Relaxed structures: Fm-3m ScSb(100) on Fm-3m SrO(100)

4 cells of ScSb(100) on 5 of SrO(100), with [01-1] along [01-3]; the film is strained by −2.0% and −2.0% in the plane and +0.9% along its normal. The learned potential PET-MAD placed the film on the substrate, for up to three pairs of terminations. DFT then relaxed up to 6 Å on each side of the interface, with the rest of the substrate held and the rest of the film rigid, and the same atoms of each slab alone.

The interface (35 O, 16 Sb, 16 Sc and 35 Sr atoms), relaxed in r2SCAN+rVV10:
102
Lattice="3.6408 7.2816 0 -7.2816 3.6408 0 0 0 40.96" pbc="T T F"
Sr 0 0 6.503
Sr -3.641 3.641 6.503
Sr 0 3.641 6.503
Sr -3.641 7.282 6.503
Sr 0 7.282 6.503
O -1.821 1.816 6.573
O -5.462 5.457 6.573
O -1.822 5.457 6.573
O 1.819 5.457 6.573
O -1.822 9.098 6.573
O -0.001 0.001 9.054
Sr -1.82 1.822 9.053
O -3.642 3.642 9.054
O -0.001 3.642 9.054
Sr -5.461 5.463 9.053
Sr -1.82 5.463 9.053
Sr 1.821 5.463 9.053
O -3.642 7.283 9.054
O -0.001 7.283 9.054
Sr -1.82 9.104 9.053
Sr 0 0 11.634
O -1.82 1.82 11.634
Sr -3.641 3.641 11.634
Sr 0 3.641 11.634
O -5.461 5.461 11.634
O -1.82 5.461 11.634
O 1.82 5.461 11.634
Sr -3.641 7.282 11.634
Sr 0 7.282 11.634
O -1.82 9.102 11.634
O 0 0 14.208
Sr -1.82 1.82 14.208
O -3.641 3.641 14.208
O 0 3.641 14.208
Sr -5.461 5.461 14.208
Sr -1.82 5.461 14.208
Sr 1.82 5.461 14.208
O -3.641 7.282 14.208
O 0 7.282 14.208
Sr -1.82 9.102 14.208
Sr 0 0 16.783
O -1.82 1.82 16.783
Sr -3.641 3.641 16.783
Sr 0 3.641 16.783
O -5.461 5.461 16.783
O -1.82 5.461 16.783
O 1.82 5.461 16.783
Sr -3.641 7.282 16.783
Sr 0 7.282 16.783
O -1.82 9.102 16.783
Sr 1.82 5.462 19.277
Sr -1.818 1.823 19.356
O -3.641 3.641 19.375
O 0.033 3.689 19.39
Sr -5.464 5.46 19.356
Sr -1.823 5.464 19.356
O 0.047 7.25 19.39
O 3.608 7.235 19.39
O -3.689 7.315 19.39
Sr -1.819 9.1 19.356
O -1.784 1.823 21.767
O -5.496 5.463 21.767
O -1.822 5.498 21.766
O -1.822 9.067 21.768
Sr -3.64 3.641 21.963
Sr -0.086 3.602 21.984
Sr -7.196 3.684 21.984
Sr -3.601 7.197 21.984
Sr -0.043 7.368 21.983
O 1.815 5.469 22.741
Sc 1.813 5.472 24.662
Sb -0.946 4.549 25.29
Sb -4.544 6.359 25.292
Sb 0.883 8.231 25.291
Sb -2.715 10.044 25.294
Sc -0.012 1.835 25.657
Sc -3.65 3.655 25.744
Sc -1.83 7.297 25.657
Sc -0.886 4.572 28.344
Sc -4.568 6.421 28.344
Sc 0.905 8.172 28.344
Sc -2.776 10.021 28.345
Sb 1.81 5.476 28.384
Sb -0.011 1.836 28.478
Sb -3.651 3.656 28.536
Sb -1.831 7.296 28.478
Sb -0.922 4.566 31.322
Sb -4.562 6.387 31.322
Sb 0.899 8.207 31.322
Sb -2.742 10.028 31.322
Sc -0.01 1.834 31.421
Sc -3.65 3.655 31.421
Sc 1.811 5.475 31.421
Sc -1.83 7.295 31.421
Sc -0.923 4.571 34.164
Sc -4.564 6.391 34.164
Sc 0.897 8.211 34.164
Sc -2.744 10.032 34.164
Sb -0.012 1.839 34.504
Sb -3.653 3.659 34.504
Sb 1.809 5.479 34.504
Sb -1.832 7.3 34.504

The strained slab of Fm-3m ScSb(100) alone (16 Sb and 16 Sc atoms), relaxed in r2SCAN+rVV10:
32
Lattice="3.6408 7.2816 0 -7.2816 3.6408 0 0 0 22.4" pbc="T T F"
Sb -0.928 4.579 6.625
Sb -4.568 6.399 6.625
Sb 0.893 8.219 6.625
Sb -2.748 10.04 6.625
Sc -0.017 1.848 6.914
Sc -3.658 3.668 6.914
Sc 1.803 5.489 6.914
Sc -1.838 7.309 6.914
Sc -0.927 4.574 9.647
Sc -4.568 6.395 9.647
Sc 0.893 8.215 9.647
Sc -2.747 10.036 9.647
Sb -0.017 1.844 9.784
Sb -3.657 3.664 9.784
Sb 1.804 5.485 9.784
Sb -1.837 7.305 9.784
Sb -0.926 4.568 12.63
Sb -4.567 6.388 12.63
Sb 0.895 8.209 12.63
Sb -2.746 10.029 12.63
Sc -0.014 1.836 12.729
Sc -3.654 3.656 12.729
Sc 1.807 5.477 12.729
Sc -1.834 7.297 12.729
Sc -0.927 4.572 15.472
Sc -4.568 6.393 15.472
Sc 0.893 8.213 15.472
Sc -2.748 10.034 15.472
Sb -0.016 1.84 15.813
Sb -3.657 3.661 15.813
Sb 1.804 5.481 15.813
Sb -1.836 7.301 15.813
